Relaxed structures from a DFT study of the hcp Ru(0001) / C11b Re2Al(103) junction

They can include metastable forms and reference structures, such as a clean host or a free molecule. Learned potentials proposed many of the starting structures, and made any amorphous part.

One of the parted halves (90 Ru atoms), relaxed in r2SCAN with the first 36 atoms held:
90
Lattice="8.0235 0 0 2.4354 14.4174 0 0 0 33" pbc="T T F"
Ru 2.645 1.596 6.5
Ru 5.32 1.596 6.5
Ru 7.994 1.596 6.5
Ru 1.268 3.998 6.5
Ru 3.942 3.998 6.5
Ru 6.617 3.998 6.5
Ru 2.565 6.401 6.5
Ru 5.24 6.401 6.5
Ru 7.914 6.401 6.5
Ru 3.863 8.804 6.5
Ru 6.537 8.804 6.5
Ru 9.212 8.804 6.5
Ru 2.486 11.207 6.5
Ru 5.16 11.207 6.5
Ru 7.835 11.207 6.5
Ru 3.783 13.61 6.5
Ru 6.458 13.61 6.5
Ru 9.132 13.61 6.5
Ru 0.003 0.006 8.623
Ru 2.677 0.006 8.623
Ru 5.352 0.006 8.623
Ru 1.3 2.409 8.623
Ru 3.975 2.409 8.623
Ru 6.649 2.409 8.623
Ru 2.598 4.812 8.623
Ru 5.272 4.812 8.623
Ru 7.947 4.812 8.623
Ru 1.221 7.215 8.623
Ru 3.895 7.215 8.623
Ru 6.57 7.215 8.623
Ru 2.518 9.618 8.623
Ru 5.192 9.618 8.623
Ru 7.867 9.618 8.623
Ru 3.815 12.021 8.623
Ru 6.49 12.021 8.623
Ru 9.164 12.021 8.623
Ru 2.643 1.595 10.743
Ru 5.317 1.595 10.743
Ru 7.991 1.595 10.744
Ru 1.265 3.998 10.743
Ru 3.94 3.997 10.744
Ru 6.614 3.998 10.743
Ru 2.563 6.4 10.743
Ru 5.237 6.4 10.744
Ru 7.912 6.401 10.744
Ru 3.86 8.803 10.743
Ru 6.535 8.803 10.744
Ru 9.209 8.803 10.744
Ru 2.483 11.206 10.744
Ru 5.158 11.206 10.744
Ru 7.832 11.206 10.743
Ru 3.781 13.609 10.743
Ru 6.455 13.609 10.744
Ru 9.13 13.609 10.744
Ru 0.002 0.004 12.88
Ru 2.676 0.004 12.881
Ru 5.35 0.005 12.88
Ru 1.3 2.406 12.88
Ru 3.974 2.406 12.88
Ru 6.648 2.406 12.881
Ru 2.596 4.81 12.881
Ru 5.271 4.81 12.881
Ru 7.945 4.81 12.88
Ru 1.22 7.212 12.88
Ru 3.894 7.212 12.88
Ru 6.569 7.212 12.88
Ru 2.516 9.615 12.881
Ru 5.191 9.616 12.88
Ru 7.865 9.616 12.881
Ru 3.814 12.017 12.881
Ru 6.489 12.018 12.88
Ru 9.164 12.018 12.879
Ru 2.642 1.582 14.921
Ru 5.318 1.581 14.921
Ru 7.991 1.579 14.921
Ru 1.264 3.989 14.92
Ru 3.937 3.989 14.92
Ru 6.613 3.99 14.92
Ru 2.565 6.387 14.921
Ru 5.236 6.386 14.921
Ru 7.911 6.387 14.922
Ru 3.859 8.796 14.92
Ru 6.533 8.796 14.92
Ru 9.206 8.795 14.92
Ru 2.483 11.192 14.921
Ru 5.158 11.191 14.922
Ru 7.833 11.194 14.921
Ru 3.779 13.602 14.92
Ru 6.452 13.6 14.92
Ru 9.127 13.601 14.92

One of the parted halves (30 Al and 60 Re atoms), relaxed in r2SCAN with the first 36 atoms held:
90
Lattice="8.0235 0 0 2.4354 14.4174 0 0 0 33" pbc="T T F"
Re 7.195 1.278 23.735
Re 0.915 3.681 23.735
Re 2.658 6.084 23.735
Re 4.401 8.487 23.735
Re 6.144 10.89 23.735
Re 7.887 13.292 23.735
Al 1.863 1.278 23.753
Re 4.554 1.278 23.771
Al 3.606 3.681 23.753
Re 6.298 3.681 23.771
Al 5.349 6.084 23.753
Re 8.041 6.084 23.771
Re 1.76 8.487 23.771
Al 7.093 8.487 23.753
Re 3.504 10.89 23.771
Al 8.836 10.89 23.753
Al 2.555 13.293 23.753
Re 5.247 13.293 23.771
Re 3.77 0.001 25.923
Al 6.462 0.001 25.941
Re 5.514 2.403 25.923
Al 8.205 2.404 25.941
Al 1.925 4.807 25.941
Re 7.257 4.806 25.923
Al 3.668 7.209 25.941
Re 9 7.209 25.923
Re 2.72 9.612 25.923
Al 5.411 9.612 25.941
Re 4.463 12.015 25.923
Al 7.154 12.015 25.941
Re 1.13 0.001 25.959
Re 2.873 2.404 25.959
Re 4.616 4.807 25.959
Re 6.359 7.21 25.959
Re 8.102 9.613 25.959
Re 9.845 12.015 25.959
Al 0.581 0.333 17.063
Al 2.322 2.734 17.063
Al 4.065 5.137 17.063
Al 5.807 7.541 17.063
Al 7.554 9.944 17.063
Al 9.292 12.345 17.063
Re 3.308 0.307 17.232
Re 5.05 2.71 17.232
Re 6.793 5.114 17.231
Re 8.535 7.516 17.231
Re 2.258 9.918 17.232
Re 3.996 12.323 17.23
Re 5.881 0.345 17.254
Re 7.623 2.749 17.255
Re 1.342 5.151 17.255
Re 3.084 7.552 17.254
Re 4.83 9.958 17.255
Re 6.569 12.358 17.254
Re 4.239 1.454 19.316
Re 5.982 3.857 19.316
Re 7.725 6.26 19.316
Re 9.468 8.662 19.316
Re 3.189 11.066 19.316
Re 4.93 13.468 19.315
Re 1.624 1.439 19.419
Al 6.963 1.438 19.391
Al 0.683 3.84 19.392
Re 3.366 3.842 19.418
Al 2.425 6.243 19.392
Re 5.109 6.245 19.418
Al 4.168 8.646 19.391
Re 6.852 8.648 19.418
Al 5.912 11.049 19.392
Re 8.596 11.051 19.419
Re 2.315 13.454 19.417
Al 7.655 13.452 19.391
Re 0.843 0.16 21.561
Al 3.532 0.161 21.553
Re 6.22 0.164 21.58
Re 2.587 2.563 21.562
Al 5.276 2.564 21.553
Re 7.964 2.567 21.581
Re 1.684 4.97 21.581
Re 4.33 4.966 21.562
Al 7.019 4.967 21.552
Re 3.426 7.373 21.58
Re 6.073 7.368 21.562
Al 8.762 7.369 21.552
Al 2.482 9.772 21.552
Re 5.17 9.775 21.58
Re 7.816 9.771 21.562
Al 4.225 12.175 21.552
Re 6.913 12.178 21.58
Re 9.559 12.174 21.561
